Relaxed structures from a DFT study of OSiO adsorbed on Si-terminated C54-TiSi2(111)

They can include metastable forms and reference structures, such as a clean host or a free molecule. Learned potentials proposed many of the starting structures, and made any amorphous part.

A slab (O2Si49Ti24), relaxed in rev-vdW-DF2 with the first 30 atoms held:
75
Lattice="11.8869 0 0 -3.2621 11.4608 0 0 0 22.5" pbc="T T F"
Si 0.07 2.651 6
Si 6.014 2.651 6
Si 2.945 6.471 6
Si 8.889 6.471 6
Si -0.123 10.292 6
Si 5.82 10.292 6
Si 3.042 1.896 6.934
Si 8.986 1.896 6.934
Si -0.026 5.716 6.934
Si 5.917 5.716 6.934
Si 2.849 9.536 6.934
Si 8.792 9.536 6.934
Ti 5.072 0.384 7.256
Ti 11.016 0.384 7.256
Ti 2.004 4.204 7.256
Ti 7.947 4.204 7.256
Ti -1.065 8.024 7.256
Ti 4.879 8.024 7.256
Ti -0.968 3.448 8.19
Ti 4.975 3.448 8.19
Ti 1.907 7.269 8.19
Ti 7.85 7.269 8.19
Ti -1.162 11.089 8.19
Ti 4.782 11.089 8.19
Si 1.062 1.936 8.512
Si 7.005 1.936 8.512
Si 3.937 5.757 8.512
Si 9.88 5.757 8.512
Si 0.868 9.577 8.512
Si 6.812 9.577 8.512
Si 3.985 1.204 9.437
Si 0.925 5.033 9.446
Si 3.825 8.857 9.445
Si 9.95 1.188 9.463
Si 6.901 5.035 9.452
Si -2.138 8.846 9.456
Si 8.871 3.432 9.73
Si 2.907 3.463 9.697
Si -0.151 7.278 9.717
Si 2.717 11.098 9.72
Si 8.693 11.087 9.745
Si 5.796 7.271 9.754
Si 5.909 2.686 10.53
Si 8.778 6.536 10.542
Si 5.694 10.31 10.543
Si -0.073 2.704 10.551
Si 2.84 6.493 10.646
Si -0.254 10.364 10.646
Ti 1.794 8.817 10.989
Ti 1.971 1.207 11.062
Ti 7.949 1.18 11.118
Ti -1.085 5.004 11.13
Ti 4.925 5 11.112
Ti 7.77 8.833 11.17
Ti 4.898 0.445 11.891
Ti 10.915 0.395 11.916
Ti 1.856 4.201 11.909
Ti 7.83 4.255 11.895
Ti -1.187 8.066 11.9
Ti 4.652 8.042 11.96
Si 3.847 2.715 12.161
Si 9.795 2.72 12.248
Si 0.857 6.495 12.189
Si 3.58 10.407 12.246
Si 6.681 6.55 12.275
Si -2.109 10.412 12.31
Si 0.239 2.538 12.921
Si 6.169 2.587 12.889
Si 9.012 6.433 12.902
Si 5.915 10.246 12.901
Si 3.477 5.746 13.105
Si 0.376 10.052 13.175
Si 2.131 8.174 13.36
O 3.534 7.333 13.846
O 1.255 9.088 14.407

A slab (O2Si49Ti24), relaxed in rev-vdW-DF2 with the first 30 atoms held:
75
Lattice="11.8869 0 0 -3.2621 11.4608 0 0 0 22.5" pbc="T T F"
Si 0.07 2.651 6
Si 6.014 2.651 6
Si 2.945 6.471 6
Si 8.889 6.471 6
Si -0.123 10.292 6
Si 5.82 10.292 6
Si 3.042 1.896 6.934
Si 8.986 1.896 6.934
Si -0.026 5.716 6.934
Si 5.917 5.716 6.934
Si 2.849 9.536 6.934
Si 8.792 9.536 6.934
Ti 5.072 0.384 7.256
Ti 11.016 0.384 7.256
Ti 2.004 4.204 7.256
Ti 7.947 4.204 7.256
Ti -1.065 8.024 7.256
Ti 4.879 8.024 7.256
Ti -0.968 3.448 8.19
Ti 4.975 3.448 8.19
Ti 1.907 7.269 8.19
Ti 7.85 7.269 8.19
Ti -1.162 11.089 8.19
Ti 4.782 11.089 8.19
Si 1.062 1.936 8.512
Si 7.005 1.936 8.512
Si 3.937 5.757 8.512
Si 9.88 5.757 8.512
Si 0.868 9.577 8.512
Si 6.812 9.577 8.512
Si 9.941 1.217 9.442
Si 4.003 1.212 9.458
Si 0.925 5.013 9.458
Si 6.87 5.03 9.459
Si 3.794 8.831 9.459
Si -2.129 8.852 9.464
Si 2.916 3.451 9.749
Si 8.871 3.456 9.716
Si -0.14 7.266 9.73
Si 5.79 7.278 9.735
Si 2.734 11.086 9.724
Si 8.673 11.083 9.734
Si 5.886 2.701 10.537
Si 8.778 6.522 10.537
Si -0.219 10.343 10.512
Si -0.061 2.691 10.604
Si 2.811 6.507 10.551
Si 5.713 10.373 10.576
Ti 2.004 1.171 11.124
Ti 7.931 1.212 11.092
Ti -1.082 5.002 11.079
Ti 4.868 4.997 11.136
Ti 1.806 8.823 11.147
Ti 7.739 8.82 11.116
Ti 4.964 0.441 11.889
Ti 10.851 0.421 11.872
Ti 1.809 4.188 11.947
Ti 7.85 4.24 11.898
Ti -1.187 8.088 11.896
Ti 4.762 8.059 11.94
Si 9.91 2.765 12.245
Si 6.718 6.525 12.225
Si 3.728 10.426 12.235
Si 3.826 2.73 12.272
Si 0.749 6.538 12.256
Si -2.349 10.372 12.373
Si 6.173 2.604 12.893
Si 3.081 6.386 12.912
Si 9.05 6.42 12.9
Si 0.021 10.244 12.863
Si 6.047 10.097 12.964
Si 0.286 2.401 13.187
O 6.909 11.24 13.908
Si 8.569 11.316 14.517
O 0.274 1.51 14.639

A slab (O2Si49Ti24), relaxed in rev-vdW-DF2 with the first 30 atoms held:
75
Lattice="11.8869 0 0 -3.2621 11.4608 0 0 0 22.5" pbc="T T F"
Si 0.07 2.651 6
Si 6.014 2.651 6
Si 2.945 6.471 6
Si 8.889 6.471 6
Si -0.123 10.292 6
Si 5.82 10.292 6
Si 3.042 1.896 6.934
Si 8.986 1.896 6.934
Si -0.026 5.716 6.934
Si 5.917 5.716 6.934
Si 2.849 9.536 6.934
Si 8.792 9.536 6.934
Ti 5.072 0.384 7.256
Ti 11.016 0.384 7.256
Ti 2.004 4.204 7.256
Ti 7.947 4.204 7.256
Ti -1.065 8.024 7.256
Ti 4.879 8.024 7.256
Ti -0.968 3.448 8.19
Ti 4.975 3.448 8.19
Ti 1.907 7.269 8.19
Ti 7.85 7.269 8.19
Ti -1.162 11.089 8.19
Ti 4.782 11.089 8.19
Si 1.062 1.936 8.512
Si 7.005 1.936 8.512
Si 3.937 5.757 8.512
Si 9.88 5.757 8.512
Si 0.868 9.577 8.512
Si 6.812 9.577 8.512
Si 4.026 1.22 9.443
Si 0.923 5.03 9.449
Si -2.141 8.855 9.45
Si 9.935 1.213 9.455
Si 6.87 5.037 9.473
Si 3.786 8.833 9.455
Si 2.916 3.452 9.747
Si 8.859 3.463 9.731
Si -0.149 7.272 9.718
Si 5.791 7.275 9.738
Si 2.727 11.078 9.729
Si 8.652 11.096 9.7
Si 5.9 2.721 10.55
Si 2.805 6.483 10.536
Si 8.758 6.524 10.546
Si -0.219 10.339 10.526
Si -0.009 2.713 10.615
Si 5.658 10.325 10.553
Ti 2.053 1.179 11.089
Ti 7.92 1.186 11.134
Ti -1.117 4.998 11.053
Ti 4.851 5 11.147
Ti 1.788 8.806 11.134
Ti 7.719 8.828 11.12
Ti 10.885 0.349 11.91
Ti 4.962 0.463 11.886
Ti 7.926 4.325 11.934
Ti -1.178 8.114 11.86
Ti 4.673 8.07 11.886
Ti 1.788 4.193 11.968
Si 9.891 2.591 12.086
Si -2.278 10.354 12.17
Si 3.86 2.749 12.264
Si 0.664 6.512 12.302
Si 6.616 6.561 12.268
Si 3.625 10.382 12.267
Si 6.213 2.666 12.903
Si 3.009 6.427 12.901
Si 8.82 6.858 12.918
Si 5.957 10.183 12.916
Si 0.048 10.257 12.89
Si 0.545 1.946 13.009
O 10.026 4.101 12.984
O 0.673 3.497 13.729
Si -0.493 4.797 13.931

A slab (O2Si49Ti24), relaxed in rev-vdW-DF2 with the first 30 atoms held:
75
Lattice="11.8869 0 0 -3.2621 11.4608 0 0 0 22.5" pbc="T T F"
Si 0.07 2.651 6
Si 6.014 2.651 6
Si 2.945 6.471 6
Si 8.889 6.471 6
Si -0.123 10.292 6
Si 5.82 10.292 6
Si 3.042 1.896 6.934
Si 8.986 1.896 6.934
Si -0.026 5.716 6.934
Si 5.917 5.716 6.934
Si 2.849 9.536 6.934
Si 8.792 9.536 6.934
Ti 5.072 0.384 7.256
Ti 11.016 0.384 7.256
Ti 2.004 4.204 7.256
Ti 7.947 4.204 7.256
Ti -1.065 8.024 7.256
Ti 4.879 8.024 7.256
Ti -0.968 3.448 8.19
Ti 4.975 3.448 8.19
Ti 1.907 7.269 8.19
Ti 7.85 7.269 8.19
Ti -1.162 11.089 8.19
Ti 4.782 11.089 8.19
Si 1.062 1.936 8.512
Si 7.005 1.936 8.512
Si 3.937 5.757 8.512
Si 9.88 5.757 8.512
Si 0.868 9.577 8.512
Si 6.812 9.577 8.512
Si 9.938 1.212 9.446
Si 0.949 5.036 9.445
Si -2.152 8.843 9.436
Si 4.026 1.214 9.452
Si 6.874 5.024 9.456
Si 3.813 8.828 9.464
Si 8.862 3.457 9.718
Si -0.157 7.278 9.72
Si 5.819 7.267 9.746
Si 2.733 11.072 9.729
Si 8.656 11.103 9.696
Si 2.92 3.452 9.754
Si 5.904 2.715 10.542
Si 2.821 6.49 10.542
Si -0.228 10.325 10.53
Si -0.037 2.671 10.65
Si 8.757 6.542 10.645
Si 5.678 10.343 10.551
Ti -1.08 4.998 10.989
Ti 2.049 1.179 11.111
Ti 7.928 1.182 11.131
Ti 1.812 8.819 11.118
Ti 7.722 8.846 11.061
Ti 4.897 5.012 11.172
Ti 4.955 0.433 11.895
Ti 10.869 0.378 11.91
Ti 7.822 4.243 11.9
Ti 4.779 8.033 11.918
Ti -1.24 8.084 11.891
Ti 1.773 4.22 11.962
Si 9.865 2.671 12.194
Si 0.704 6.585 12.248
Si -2.29 10.354 12.158
Si 3.657 10.358 12.247
Si 3.804 2.728 12.275
Si 6.904 6.589 12.311
Si 6.135 2.611 12.902
Si 3.036 6.427 12.9
Si 0.03 10.227 12.889
Si 5.987 10.178 12.92
Si 0.609 1.919 13.107
Si 9.386 6.228 13.172
Si -0.753 4.345 13.362
O 0.655 3.509 13.843
O 10.26 5.264 14.407

A slab (O2Si49Ti24), relaxed in rev-vdW-DF2 with the first 30 atoms held:
75
Lattice="11.8869 0 0 -3.2621 11.4608 0 0 0 22.5" pbc="T T F"
Si 0.07 2.651 6
Si 6.014 2.651 6
Si 2.945 6.471 6
Si 8.889 6.471 6
Si -0.123 10.292 6
Si 5.82 10.292 6
Si 3.042 1.896 6.934
Si 8.986 1.896 6.934
Si -0.026 5.716 6.934
Si 5.917 5.716 6.934
Si 2.849 9.536 6.934
Si 8.792 9.536 6.934
Ti 5.072 0.384 7.256
Ti 11.016 0.384 7.256
Ti 2.004 4.204 7.256
Ti 7.947 4.204 7.256
Ti -1.065 8.024 7.256
Ti 4.879 8.024 7.256
Ti -0.968 3.448 8.19
Ti 4.975 3.448 8.19
Ti 1.907 7.269 8.19
Ti 7.85 7.269 8.19
Ti -1.162 11.089 8.19
Ti 4.782 11.089 8.19
Si 1.062 1.936 8.512
Si 7.005 1.936 8.512
Si 3.937 5.757 8.512
Si 9.88 5.757 8.512
Si 0.868 9.577 8.512
Si 6.812 9.577 8.512
Si 6.894 5.032 9.447
Si 3.989 1.212 9.45
Si 9.942 1.201 9.46
Si 0.942 5.032 9.46
Si -2.138 8.845 9.46
Si 3.799 8.844 9.453
Si 8.872 3.445 9.729
Si 2.913 3.455 9.725
Si -0.143 7.263 9.724
Si 2.724 11.095 9.72
Si 8.672 11.091 9.734
Si 5.787 7.264 9.762
Si -0.06 2.7 10.539
Si 5.906 2.669 10.525
Si 8.771 6.519 10.517
Si 5.7 10.33 10.53
Si -0.259 10.359 10.529
Si 2.854 6.54 10.686
Ti 4.894 4.963 11.033
Ti 1.758 8.848 11.049
Ti 1.983 1.186 11.117
Ti 7.942 1.173 11.124
Ti -1.082 5.009 11.118
Ti 7.742 8.813 11.146
Ti 10.88 0.436 11.903
Ti 4.921 0.454 11.89
Ti 1.886 4.281 11.909
Ti 7.812 4.265 11.887
Ti -1.165 8.081 11.894
Ti 4.667 8.03 11.991
Si 0.854 6.586 12.194
Si 3.609 10.395 12.219
Si 3.796 2.732 12.253
Si 9.767 2.748 12.256
Si -2.308 10.382 12.25
Si 6.648 6.545 12.378
Si 0.222 2.611 12.898
Si 6.128 2.641 12.887
Si 9.013 6.447 12.869
Si 0.042 10.226 12.885
Si 5.93 10.243 12.885
Si 3.364 5.66 13.38
O 3.786 7.358 13.701
O 4.466 5.273 14.598
Si 5.191 6.819 14.735
